Relaxed structures from a DFT study of Ti substituting for Si at the metastable form of the coincidence interface of C54 TiSi2(001) with N-terminated TiN(111)

They can include metastable forms and reference structures, such as a clean host or a free molecule. Learned potentials proposed many of the starting structures, and made any amorphous part.

A slab (N76Si79Ti98, net moment 1.3 μB), relaxed in r2SCAN with the first 59 atoms held:
253
Lattice="11.873 4.1324 0 2.3153 12.3972 0 0 0 33.23" pbc="T T F"
Ti 6.681 12.847 12.448
Ti 1.513 0.639 12.522
Ti 5.979 2.877 12.541
Ti 7.616 5.262 12.514
Ti 4.733 5.464 12.549
Ti 12.098 7.407 12.549
Ti 9.21 7.651 12.517
Ti 6.356 7.856 12.505
Ti 3.435 8.077 12.505
Ti 7.928 10.238 12.548
Ti 5.11 10.427 12.481
Ti 3.102 3.053 12.57
Ti 10.534 5.026 12.566
Ti 1.791 5.681 12.616
Ti 10.799 10.035 12.579
Ti 2.23 10.663 12.608
Ti 12.423 12.433 12.615
Ti 9.538 12.677 12.582
Ti 11.206 15.053 12.567
N 4.486 2.087 13.59
N 1.609 2.26 13.645
N 10.602 6.675 13.614
N 7.726 6.929 13.596
N 1.984 7.333 13.628
N 6.113 4.529 13.705
N 6.452 9.472 13.668
N 5.291 12.108 13.702
N 9.004 4.4 13.827
N 9.258 9.31 13.815
N 3.703 9.65 13.781
N 10.833 11.763 13.75
N 7.948 11.984 13.769
N 2.391 12.278 13.806
N 9.711 14.342 13.759
N 12.093 9.033 13.856
N 12.606 14.183 13.867
N 3.217 4.712 14.22
N 4.814 7.095 14.188
Si 4.128 8.533 15.147
Ti 4.155 11.219 15.131
Si 6.618 12.36 15.052
Ti 9.077 11.016 15.167
Si 8.97 5.514 15.3
Ti 6.744 7.011 15.324
Ti 11.276 15.274 15.314
Si 1.839 1.852 15.378
Ti 4.311 2.91 15.352
Si 6.627 4.293 15.409
Si 4.253 5.746 15.351
Ti 11.431 7.12 15.373
Si 9.136 8.355 15.383
Si 6.536 9.832 15.397
Si 11.361 12.067 15.446
Si 13.204 13.62 15.448
Si 9.004 14.188 15.393
Si 11.645 4.557 15.455
Ti 1.834 7.019 15.526
Si 11.561 9.672 15.485
Si 1.997 4.238 15.583
N 4.492 2.131 6.512
N 1.606 2.35 6.52
N 8.991 4.295 6.523
N 6.106 4.515 6.523
N 3.222 4.738 6.531
N 10.604 6.694 6.522
N 7.722 6.906 6.512
N 4.834 7.121 6.518
N 1.953 7.342 6.543
N 12.217 9.093 6.538
N 9.342 9.304 6.518
N 6.455 9.517 6.503
N 3.566 9.732 6.517
N 10.96 11.694 6.539
N 8.079 11.915 6.509
N 5.188 12.133 6.5
N 2.306 12.348 6.519
N 12.568 14.083 6.536
N 9.697 14.304 6.526
Ti 2.987 1.401 7.331
Ti 11.981 5.747 7.349
Ti 9.1 5.964 7.343
Ti 6.218 6.186 7.342
Ti 7.836 8.576 7.332
Ti 4.951 8.792 7.333
Ti 9.45 10.969 7.347
Ti 6.569 11.188 7.317
Ti 3.688 11.401 7.332
Ti 8.185 13.583 7.337
Ti 7.483 3.575 7.351
Ti 4.6 3.794 7.351
Ti 1.721 4.011 7.361
Ti 3.333 6.402 7.363
Ti 10.716 8.356 7.354
Ti 2.071 9.008 7.37
Ti 12.329 10.751 7.383
Ti 11.067 13.358 7.368
Ti 12.682 15.75 7.356
N 1.493 0.676 8.874
N 5.997 2.849 8.875
N 3.105 3.077 8.881
N 10.494 5.024 8.886
N 7.62 5.236 8.879
N 4.72 5.457 8.894
N 1.838 5.677 8.906
N 12.101 7.426 8.886
N 9.222 7.636 8.881
N 6.335 7.842 8.867
N 3.452 8.063 8.886
N 10.834 10.031 8.91
N 7.962 10.245 8.867
N 5.07 10.464 8.858
N 2.19 10.673 8.89
N 12.447 12.419 8.912
N 9.579 12.639 8.891
N 6.692 12.862 8.865
N 11.199 15.027 8.9
Ti 4.495 2.157 10.019
Ti 1.605 2.348 10.043
Ti 9 4.295 10.035
Ti 10.609 6.686 10.038
Ti 7.711 6.892 10.024
Ti 4.83 7.115 10.024
Ti 9.339 9.3 10.03
Ti 6.451 9.513 10.016
Ti 3.571 9.724 10.036
Ti 8.079 11.912 10.008
Ti 5.183 12.124 9.986
Ti 9.697 14.315 10.037
Ti 6.108 4.52 10.07
Ti 3.227 4.74 10.069
Ti 1.956 7.326 10.095
Ti 12.222 9.088 10.065
Ti 10.96 11.697 10.091
Ti 2.311 12.333 10.059
Ti 12.584 14.076 10.069
N 6.578 11.177 11.228
N 2.993 1.411 11.26
N 7.504 3.575 11.299
N 4.599 3.806 11.309
N 1.727 4.014 11.32
N 12.001 5.738 11.29
N 9.12 5.966 11.294
N 6.206 6.177 11.291
N 3.331 6.391 11.328
N 10.719 8.376 11.299
N 7.827 8.576 11.267
N 4.96 8.772 11.256
N 2.069 9.005 11.328
N 9.433 10.984 11.322
N 3.706 11.385 11.295
N 11.063 13.375 11.332
N 8.192 13.594 11.264
N 12.706 15.745 11.328
N 12.322 10.753 11.353
Ti 3.024 9.062 17.389
Ti 7.817 9.079 17.439
Si 7.785 11.811 17.422
Ti 5.474 13.247 17.377
Ti 10.165 13.197 17.43
Si 7.791 3.541 17.537
Ti 5.463 4.994 17.486
Ti 10.214 4.959 17.457
Si 5.429 7.72 17.498
Si 10.205 10.434 17.535
Si 5.457 10.577 17.481
Si 3.006 11.782 17.467
Si 12.57 14.672 17.52
Si 5.503 2.245 17.577
Si 0.785 2.273 17.615
Si 3.121 3.591 17.595
Si 3.151 6.334 17.565
Si 7.914 6.383 17.553
Si 10.184 7.67 17.579
Ti 12.63 9.09 17.647
Si 12.509 11.756 17.695
Ti 0.727 0.796 19.643
Si 3.12 2.185 19.634
Si 10.174 3.591 19.624
Si 3.054 7.717 19.642
Si 7.807 7.707 19.643
Ti 5.448 9.114 19.612
Si 3.13 10.471 19.595
Si 7.841 10.5 19.603
Si 10.154 11.814 19.629
Si 5.392 11.851 19.608
Ti 7.801 13.207 19.648
Si 10.217 14.585 19.627
Si 0.692 3.55 19.731
Si 5.429 3.573 19.658
Ti 7.833 4.949 19.662
Ti 3.101 4.97 19.704
Si 10.244 6.335 19.653
Si 5.503 6.386 19.657
Ti 10.212 9.087 19.693
Ti 12.568 13.242 19.676
Si 12.628 10.48 19.76
Ti 6.691 2.893 21.748
Ti 13.746 15.28 21.697
Si 4.263 1.545 21.779
Ti 1.924 2.871 21.806
Si 4.329 4.269 21.845
Si 9.073 4.253 21.751
Si 6.605 5.615 21.8
Si 11.383 5.645 21.778
Ti 4.261 7.014 21.811
Ti 9.037 7.034 21.783
Si 1.933 8.398 21.816
Si 6.678 8.41 21.771
Si 4.217 9.775 21.768
Si 8.944 9.784 21.785
Ti 11.353 11.145 21.82
Ti 6.595 11.15 21.778
Si 4.277 12.549 21.794
Si 9.028 12.531 21.794
Si 11.319 13.851 21.811
Si 1.894 5.624 21.864
Si 11.405 8.454 21.867
Si 11.47 4.203 23.786
Si 13.638 13.978 23.834
Si 1.817 4.219 23.906
Si 9.053 5.538 23.9
Si 4.446 8.47 23.894
Si 8.765 8.491 23.867
Si 6.627 12.642 23.904
Si 8.837 13.878 23.853
Ti 11.381 15.275 23.925
Si 1.801 1.471 23.985
Si 6.756 4.236 23.959
Si 4.281 5.591 23.995
Ti 6.626 6.99 23.98
Ti 2.017 7.059 24.022
Ti 11.228 7.076 23.986
Si 6.579 9.715 23.999
Si 11.56 9.782 24.022
Ti 8.959 11.12 23.998
Ti 4.292 11.156 23.989
Si 11.6 12.447 23.966
Ti 4.285 2.918 24.066
Si 10.037 9.164 25.718
Si 3.088 9.289 25.724
Si 10.068 12.737 25.652
Si 6.606 11.233 25.815
Ti 10.806 5.172 25.905
Si 8.839 6.901 25.871
Si 1.112 2.638 25.99
Si 4.031 7.042 25.967
Ti 12.323 14.017 26.011
Ti 3.204 1.12 26.062
Ti 6.714 2.576 26.103
Ti 2.784 4.801 26.061
Ti 5.868 5.158 26.08
Si 8.669 4.004 26.382
Si 4.448 3.199 26.837

A slab (N76Si80Ti97, net moment 1 μB), relaxed in r2SCAN with the first 59 atoms held:
253
Lattice="11.873 4.1324 0 2.3153 12.3972 0 0 0 33.23" pbc="T T F"
Ti 6.681 12.847 12.448
Ti 1.513 0.639 12.522
Ti 5.979 2.877 12.541
Ti 7.616 5.262 12.514
Ti 4.733 5.464 12.549
Ti 12.098 7.407 12.549
Ti 9.21 7.651 12.517
Ti 6.356 7.856 12.505
Ti 3.435 8.077 12.505
Ti 7.928 10.238 12.548
Ti 5.11 10.427 12.481
Ti 3.102 3.053 12.57
Ti 10.534 5.026 12.566
Ti 1.791 5.681 12.616
Ti 10.799 10.035 12.579
Ti 2.23 10.663 12.608
Ti 12.423 12.433 12.615
Ti 9.538 12.677 12.582
Ti 11.206 15.053 12.567
N 4.486 2.087 13.59
N 1.609 2.26 13.645
N 10.602 6.675 13.614
N 7.726 6.929 13.596
N 1.984 7.333 13.628
N 6.113 4.529 13.705
N 6.452 9.472 13.668
N 5.291 12.108 13.702
N 9.004 4.4 13.827
N 9.258 9.31 13.815
N 3.703 9.65 13.781
N 10.833 11.763 13.75
N 7.948 11.984 13.769
N 2.391 12.278 13.806
N 9.711 14.342 13.759
N 12.093 9.033 13.856
N 12.606 14.183 13.867
N 3.217 4.712 14.22
N 4.814 7.095 14.188
Si 4.128 8.533 15.147
Ti 4.155 11.219 15.131
Si 6.618 12.36 15.052
Ti 9.077 11.016 15.167
Si 8.97 5.514 15.3
Ti 6.744 7.011 15.324
Ti 11.276 15.274 15.314
Si 1.839 1.852 15.378
Ti 4.311 2.91 15.352
Si 6.627 4.293 15.409
Si 4.253 5.746 15.351
Ti 11.431 7.12 15.373
Si 9.136 8.355 15.383
Si 6.536 9.832 15.397
Si 11.361 12.067 15.446
Si 13.204 13.62 15.448
Si 9.004 14.188 15.393
Si 11.645 4.557 15.455
Ti 1.834 7.019 15.526
Si 11.561 9.672 15.485
Si 1.997 4.238 15.583
N 4.492 2.131 6.512
N 1.606 2.35 6.52
N 8.991 4.295 6.523
N 6.107 4.516 6.523
N 3.222 4.738 6.531
N 10.604 6.695 6.522
N 7.722 6.906 6.512
N 4.834 7.121 6.518
N 1.954 7.342 6.543
N 12.217 9.093 6.538
N 9.342 9.304 6.518
N 6.456 9.517 6.503
N 3.566 9.732 6.517
N 10.96 11.694 6.539
N 8.079 11.915 6.509
N 5.188 12.133 6.5
N 2.306 12.348 6.519
N 12.568 14.083 6.536
N 9.697 14.304 6.526
Ti 2.987 1.401 7.331
Ti 11.981 5.747 7.349
Ti 9.1 5.964 7.343
Ti 6.218 6.186 7.342
Ti 7.836 8.576 7.332
Ti 4.951 8.792 7.333
Ti 9.45 10.969 7.347
Ti 6.569 11.188 7.317
Ti 3.688 11.401 7.332
Ti 8.185 13.583 7.337
Ti 7.484 3.576 7.351
Ti 4.6 3.794 7.351
Ti 1.721 4.011 7.361
Ti 3.334 6.402 7.364
Ti 10.717 8.356 7.354
Ti 2.071 9.008 7.37
Ti 12.329 10.752 7.383
Ti 11.067 13.358 7.368
Ti 12.682 15.75 7.356
N 1.493 0.676 8.874
N 5.998 2.849 8.875
N 3.106 3.077 8.881
N 10.495 5.024 8.886
N 7.62 5.236 8.879
N 4.72 5.457 8.894
N 1.838 5.677 8.906
N 12.101 7.426 8.886
N 9.222 7.636 8.881
N 6.335 7.842 8.867
N 3.453 8.063 8.886
N 10.834 10.031 8.91
N 7.962 10.245 8.867
N 5.069 10.464 8.858
N 2.19 10.673 8.89
N 12.447 12.419 8.912
N 9.579 12.639 8.891
N 6.693 12.863 8.865
N 11.199 15.027 8.9
Ti 4.495 2.157 10.019
Ti 1.605 2.348 10.043
Ti 9 4.295 10.035
Ti 10.61 6.686 10.038
Ti 7.711 6.892 10.024
Ti 4.83 7.115 10.024
Ti 9.339 9.3 10.03
Ti 6.451 9.512 10.017
Ti 3.571 9.724 10.036
Ti 8.079 11.912 10.008
Ti 5.183 12.124 9.986
Ti 9.697 14.315 10.037
Ti 6.108 4.52 10.07
Ti 3.227 4.74 10.069
Ti 1.956 7.325 10.096
Ti 12.222 9.088 10.064
Ti 10.96 11.697 10.091
Ti 2.311 12.333 10.059
Ti 12.584 14.076 10.069
N 6.578 11.177 11.229
N 2.993 1.411 11.26
N 7.504 3.576 11.299
N 4.599 3.806 11.309
N 1.727 4.014 11.321
N 12.001 5.738 11.29
N 9.12 5.966 11.294
N 6.207 6.177 11.291
N 3.331 6.391 11.328
N 10.719 8.376 11.299
N 7.827 8.576 11.267
N 4.96 8.772 11.256
N 2.069 9.005 11.328
N 9.433 10.984 11.323
N 3.706 11.385 11.295
N 11.063 13.375 11.333
N 8.193 13.595 11.264
N 12.706 15.745 11.328
N 12.322 10.753 11.353
Ti 3.025 9.072 17.396
Ti 7.818 9.075 17.431
Si 7.785 11.813 17.407
Ti 10.167 13.197 17.424
Ti 5.476 13.251 17.375
Si 7.791 3.541 17.534
Ti 5.462 5 17.477
Ti 10.215 4.953 17.467
Si 7.916 6.379 17.548
Si 5.428 7.725 17.493
Si 10.203 10.43 17.529
Si 5.454 10.583 17.48
Si 3.003 11.794 17.481
Si 12.578 14.673 17.529
Si 5.503 2.246 17.565
Si 0.787 2.259 17.624
Si 3.122 3.594 17.593
Si 3.152 6.34 17.564
Si 10.184 7.655 17.584
Ti 12.63 9.087 17.65
Si 12.511 11.764 17.697
Si 3.115 2.188 19.632
Si 5.432 3.584 19.631
Si 5.501 6.387 19.641
Si 3.034 7.725 19.646
Si 7.807 7.705 19.63
Ti 5.438 9.121 19.609
Si 3.108 10.487 19.622
Si 7.848 10.494 19.576
Si 10.167 11.816 19.619
Si 5.373 11.859 19.603
Ti 7.802 13.206 19.627
Si 10.234 14.585 19.619
Ti 0.724 0.801 19.686
Si 0.687 3.543 19.735
Si 10.177 3.576 19.655
Ti 7.845 4.947 19.657
Ti 3.089 4.977 19.699
Si 10.261 6.327 19.672
Ti 10.225 9.08 19.687
Ti 12.563 13.243 19.695
Si 12.62 10.485 19.758
Ti 6.686 2.894 21.718
Si 8.943 9.773 21.738
Ti 6.613 11.151 21.727
Si 4.284 1.544 21.756
Ti 1.942 2.905 21.808
Si 4.318 4.255 21.788
Si 9.071 4.256 21.775
Si 6.606 5.626 21.771
Ti 4.265 7.039 21.782
Ti 9.018 7.018 21.776
Si 6.673 8.431 21.756
Si 4.214 9.818 21.769
Ti 11.347 11.137 21.821
Si 9.029 12.527 21.751
Ti 13.751 15.299 21.772
Si 1.889 5.646 21.873
Si 11.396 5.631 21.862
Si 1.937 8.422 21.852
Si 11.391 8.41 21.881
Si 4.282 12.552 21.854
Si 11.332 13.861 21.851
Si 4.459 5.608 23.85
Si 8.777 8.494 23.832
Si 6.636 12.599 23.849
Si 8.836 13.893 23.801
Si 1.989 1.585 23.926
Si 6.673 4.158 23.889
Si 11.332 4.208 23.931
Si 1.803 4.337 23.922
Si 8.937 5.59 23.882
Ti 6.617 7.035 23.943
Si 4.46 8.506 23.863
Ti 8.973 11.097 23.917
Si 13.612 13.98 23.9
Ti 4.28 2.931 24.02
Si 11.552 9.715 23.993
Si 6.619 9.761 23.952
Si 11.573 12.405 23.991
Ti 11.327 15.274 24.013
Ti 2.024 7.042 24.074
Ti 11.27 7.026 24.052
Ti 4.291 11.163 24.052
Si 9.975 12.679 25.63
Si 10.03 9.181 25.712
Si 0.787 0.762 25.795
Si 3.088 5.157 25.806
Si 8.695 7.06 25.831
Si 3.075 9.162 25.765
Si 6.899 11.282 25.794
Si 4.526 7.193 25.916
Ti 5.983 5.05 26.045
Ti 10.158 5.034 26.017
Ti 5.576 13.379 26.034
Ti 6.342 2.353 26.142
Ti 12.259 13.833 26.06
Si 8.379 3.531 26.693
Si 4.108 3.292 26.764

A slab (N76Si79Ti98, net moment 1.2 μB), relaxed in r2SCAN with the first 59 atoms held:
253
Lattice="11.873 4.1324 0 2.3153 12.3972 0 0 0 33.23" pbc="T T F"
Ti 6.681 12.847 12.448
Ti 1.513 0.639 12.522
Ti 5.979 2.877 12.541
Ti 7.616 5.262 12.514
Ti 4.733 5.464 12.549
Ti 12.098 7.407 12.549
Ti 9.21 7.651 12.517
Ti 6.356 7.856 12.505
Ti 3.435 8.077 12.505
Ti 7.928 10.238 12.548
Ti 5.11 10.427 12.481
Ti 3.102 3.053 12.57
Ti 10.534 5.026 12.566
Ti 1.791 5.681 12.616
Ti 10.799 10.035 12.579
Ti 2.23 10.663 12.608
Ti 12.423 12.433 12.615
Ti 9.538 12.677 12.582
Ti 11.206 15.053 12.567
N 4.486 2.087 13.59
N 1.609 2.26 13.645
N 10.602 6.675 13.614
N 7.726 6.929 13.596
N 1.984 7.333 13.628
N 6.113 4.529 13.705
N 6.452 9.472 13.668
N 5.291 12.108 13.702
N 9.004 4.4 13.827
N 9.258 9.31 13.815
N 3.703 9.65 13.781
N 10.833 11.763 13.75
N 7.948 11.984 13.769
N 2.391 12.278 13.806
N 9.711 14.342 13.759
N 12.093 9.033 13.856
N 12.606 14.183 13.867
N 3.217 4.712 14.22
N 4.814 7.095 14.188
Si 4.128 8.533 15.147
Ti 4.155 11.219 15.131
Si 6.618 12.36 15.052
Ti 9.077 11.016 15.167
Si 8.97 5.514 15.3
Ti 6.744 7.011 15.324
Ti 11.276 15.274 15.314
Si 1.839 1.852 15.378
Ti 4.311 2.91 15.352
Si 6.627 4.293 15.409
Si 4.253 5.746 15.351
Ti 11.431 7.12 15.373
Si 9.136 8.355 15.383
Si 6.536 9.832 15.397
Si 11.361 12.067 15.446
Si 13.204 13.62 15.448
Si 9.004 14.188 15.393
Si 11.645 4.557 15.455
Ti 1.834 7.019 15.526
Si 11.561 9.672 15.485
Si 1.997 4.238 15.583
N 4.492 2.131 6.512
N 1.606 2.35 6.519
N 8.991 4.295 6.523
N 6.107 4.516 6.523
N 3.222 4.738 6.53
N 10.604 6.695 6.522
N 7.722 6.906 6.512
N 4.834 7.121 6.518
N 1.954 7.342 6.543
N 12.217 9.093 6.538
N 9.342 9.304 6.518
N 6.456 9.517 6.503
N 3.566 9.732 6.517
N 10.96 11.694 6.539
N 8.079 11.915 6.509
N 5.188 12.133 6.5
N 2.307 12.348 6.519
N 12.568 14.083 6.536
N 9.697 14.304 6.526
Ti 2.987 1.401 7.331
Ti 11.981 5.747 7.349
Ti 9.1 5.964 7.343
Ti 6.218 6.186 7.342
Ti 7.836 8.576 7.332
Ti 4.951 8.792 7.332
Ti 9.45 10.969 7.347
Ti 6.569 11.188 7.317
Ti 3.688 11.401 7.332
Ti 8.185 13.583 7.337
Ti 7.484 3.575 7.351
Ti 4.6 3.794 7.351
Ti 1.721 4.011 7.361
Ti 3.334 6.402 7.363
Ti 10.717 8.356 7.354
Ti 2.071 9.008 7.37
Ti 12.33 10.752 7.383
Ti 11.067 13.358 7.368
Ti 12.682 15.75 7.355
N 1.493 0.676 8.874
N 5.998 2.849 8.875
N 3.105 3.077 8.881
N 10.494 5.024 8.886
N 7.62 5.236 8.879
N 4.721 5.457 8.894
N 1.838 5.677 8.906
N 12.101 7.426 8.885
N 9.222 7.636 8.881
N 6.335 7.842 8.867
N 3.453 8.063 8.886
N 10.834 10.031 8.91
N 7.962 10.245 8.867
N 5.07 10.464 8.857
N 2.19 10.673 8.889
N 12.447 12.419 8.912
N 9.579 12.639 8.891
N 6.693 12.862 8.865
N 11.199 15.027 8.9
Ti 4.495 2.157 10.019
Ti 1.605 2.348 10.042
Ti 9 4.295 10.035
Ti 10.61 6.686 10.037
Ti 7.711 6.892 10.024
Ti 4.83 7.116 10.023
Ti 9.339 9.3 10.03
Ti 6.451 9.513 10.016
Ti 3.571 9.724 10.036
Ti 8.08 11.912 10.008
Ti 5.183 12.124 9.986
Ti 9.698 14.315 10.037
Ti 6.108 4.52 10.07
Ti 3.228 4.74 10.069
Ti 1.955 7.326 10.096
Ti 12.222 9.089 10.065
Ti 10.96 11.697 10.091
Ti 2.311 12.332 10.059
Ti 12.584 14.076 10.069
N 6.578 11.177 11.228
N 2.993 1.411 11.26
N 7.504 3.576 11.299
N 4.599 3.806 11.309
N 1.728 4.014 11.32
N 12.001 5.738 11.29
N 9.12 5.966 11.294
N 6.206 6.178 11.291
N 3.331 6.391 11.327
N 10.719 8.375 11.299
N 7.827 8.576 11.267
N 4.96 8.772 11.256
N 2.069 9.005 11.328
N 9.433 10.984 11.322
N 3.706 11.385 11.295
N 11.063 13.375 11.332
N 8.193 13.595 11.264
N 12.706 15.745 11.327
N 12.322 10.753 11.353
Ti 3.021 9.07 17.394
Ti 7.819 9.075 17.416
Si 7.787 11.817 17.41
Ti 10.161 13.195 17.445
Ti 5.474 13.254 17.37
Si 7.786 3.528 17.545
Ti 10.208 4.947 17.465
Ti 5.459 4.984 17.486
Si 7.905 6.383 17.539
Si 5.424 7.72 17.47
Si 10.207 10.44 17.535
Si 5.444 10.574 17.453
Si 2.994 11.771 17.47
Si 12.567 14.657 17.543
Si 5.502 2.246 17.584
Si 0.783 2.277 17.611
Si 3.116 3.59 17.599
Si 3.145 6.336 17.572
Si 10.19 7.667 17.57
Ti 12.632 9.098 17.653
Si 12.509 11.781 17.711
Ti 0.718 0.792 19.635
Si 3.133 2.183 19.647
Ti 7.847 4.954 19.643
Si 10.253 6.333 19.634
Si 5.502 6.384 19.613
Si 3.026 7.738 19.642
Si 7.788 7.721 19.607
Ti 5.437 9.122 19.573
Si 3.12 10.466 19.646
Si 7.868 10.486 19.552
Si 5.383 11.853 19.555
Ti 7.804 13.198 19.642
Si 0.7 3.546 19.733
Si 5.447 3.562 19.682
Si 10.161 3.576 19.664
Ti 3.1 4.973 19.712
Ti 10.205 9.08 19.685
Si 10.166 11.808 19.654
Ti 12.557 13.248 19.737
Si 10.207 14.598 19.674
Si 12.595 10.494 19.776
Si 6.583 5.596 21.726
Ti 4.259 7.018 21.736
Ti 9.027 7.046 21.715
Si 6.577 8.437 21.74
Ti 6.611 11.124 21.651
Si 4.275 12.495 21.727
Ti 1.934 2.871 21.824
Ti 6.656 2.863 21.845
Si 9.068 4.307 21.782
Si 11.391 5.625 21.778
Si 11.407 8.453 21.835
Si 4.241 9.711 21.787
Si 8.957 9.769 21.788
Si 9.044 12.527 21.801
Si 6.586 13.882 21.8
Ti 13.73 15.31 21.774
Si 4.301 4.285 21.865
Si 1.871 5.676 21.853
Si 1.96 8.412 21.924
Ti 11.362 11.174 21.89
Si 11.282 13.888 21.888
Ti 6.672 6.987 23.814
Si 6.573 12.326 23.769
Si 1.928 1.333 23.942
Si 1.768 4.341 23.894
Si 4.319 5.735 23.874
Si 9 5.73 23.87
Ti 11.392 7.04 23.881
Si 8.831 8.42 23.867
Si 6.641 9.72 23.9
Ti 4.224 11.183 23.909
Si 8.564 13.661 23.931
Si 13.693 14.012 23.95
Ti 4.185 2.95 24.05
Si 11.459 4.348 23.955
Si 6.762 4.401 23.956
Si 11.485 9.703 24.049
Ti 8.957 11.064 23.997
Ti 11.391 15.4 23.971
Ti 1.874 7.006 24.119
Si 11.532 12.546 24.084
Ti 4.37 8.402 24.172
Si 9.887 12.805 25.735
Si 2.955 5.176 25.846
Si 10.198 8.498 25.768
Ti 6.519 2.73 25.912
Si 1.918 2.846 25.907
Ti 10.425 5.617 25.916
Si 8.15 6.883 25.909
Ti 5.879 13.249 25.888
Ti 5.652 5.341 26.033
Si 2.835 9.397 25.976
Si 5.352 10.219 26.048
Ti 12.134 14.176 26.072
Si 8.397 4.226 26.338
Si 5.964 7.873 26.326
Si 4.225 3.233 26.741
